Relaxed structures: Si0.59375Ge0.40625/Si0.96875Ge0.03125 on Si(001)

Each layer is strained to the substrate's lattice, and an alloy is one quasirandom cell.

A superlattice of the two layers (Ge19Si77), relaxed in r2SCAN:
96
Lattice="7.682 0 0 0 7.682 0 0 0 33.047" pbc="T T T"
Ge 0 0.001 0.713
Ge 0.001 3.84 0.709
Si 3.84 3.844 0.709
Ge 3.842 7.678 0.724
Si 1.916 0.004 2.126
Si 1.946 3.837 2.096
Si 5.736 3.861 2.087
Si 5.767 7.662 2.126
Si 1.925 1.929 3.474
Ge 5.756 1.934 3.497
Si 5.777 5.747 3.473
Si 1.906 5.753 3.45
Si 0.013 5.726 4.828
Si 3.804 1.926 4.878
Si 0.036 1.954 4.86
Ge 3.829 5.757 4.864
Si 3.823 0.026 6.236
Si 0.04 3.85 6.236
Ge 0.015 7.672 6.212
Si 3.803 3.816 6.257
Ge 5.734 0.004 7.629
Ge 5.765 3.837 7.6
Ge 1.947 0 7.684
Si 1.918 3.841 7.654
Si 1.953 5.727 9.05
Ge 5.784 1.93 9.078
Si 1.901 1.953 9.055
Ge 5.725 5.752 9.072
Ge 0.035 5.757 10.446
Si 0.032 1.927 10.453
Ge 3.808 1.957 10.483
Si 3.804 5.726 10.478
Ge 0.02 0.028 11.877
Ge 0.013 3.815 11.887
Si 3.827 3.869 11.901
Ge 3.822 7.652 11.884
Si 1.917 0.004 13.311
Si 1.939 3.839 13.294
Si 5.742 3.862 13.251
Si 5.765 7.663 13.259
Ge 5.751 1.923 14.646
Si 1.894 5.759 14.643
Si 5.788 5.76 14.622
Si 1.93 1.925 14.665
Si 0.019 1.926 16.03
Ge 3.846 5.763 16.017
Si 7.677 5.757 16.018
Si 3.821 1.921 16.051
Si 3.842 0.018 17.412
Si 0.001 3.843 17.391
Si 3.84 3.824 17.414
Si 7.681 7.681 17.378
Si 1.913 7.68 18.749
Si 5.769 0.004 18.756
Si 1.916 3.843 18.761
Si 5.766 3.837 18.759
Si 1.915 1.914 20.112
Si 5.768 1.92 20.123
Si 1.918 5.768 20.114
Si 5.764 5.762 20.115
Si 0.005 1.916 21.481
Si 3.836 1.915 21.471
Si 0.003 5.766 21.476
Si 3.839 5.767 21.472
Si 3.841 0 22.841
Si 0.024 3.842 22.823
Si 3.817 3.841 22.819
Si 0 7.681 22.845
Si 5.761 0 24.205
Si 1.921 3.842 24.202
Ge 5.761 3.841 24.204
Si 1.921 7.681 24.203
Si 1.92 1.919 25.563
Si 5.762 1.895 25.585
Si 1.921 5.763 25.564
Si 5.762 5.786 25.586
Si 0.004 1.914 26.933
Si 3.837 1.916 26.93
Si 0.005 5.767 26.934
Si 3.837 5.766 26.931
Si 0.006 0.001 28.303
Si 3.836 0 28.293
Si 0 3.84 28.286
Si 3.841 3.841 28.284
Si 1.922 3.839 29.644
Si 5.761 3.841 29.644
Si 1.926 0.001 29.661
Si 5.756 -0.001 29.652
Si 1.927 1.925 31.015
Si 5.756 1.924 31.007
Si 1.925 5.756 31.008
Si 5.758 5.758 31.01
Si 3.845 1.942 32.381
Si 7.679 1.921 32.351
Si 3.839 5.739 32.372
Si 0.003 5.761 32.353
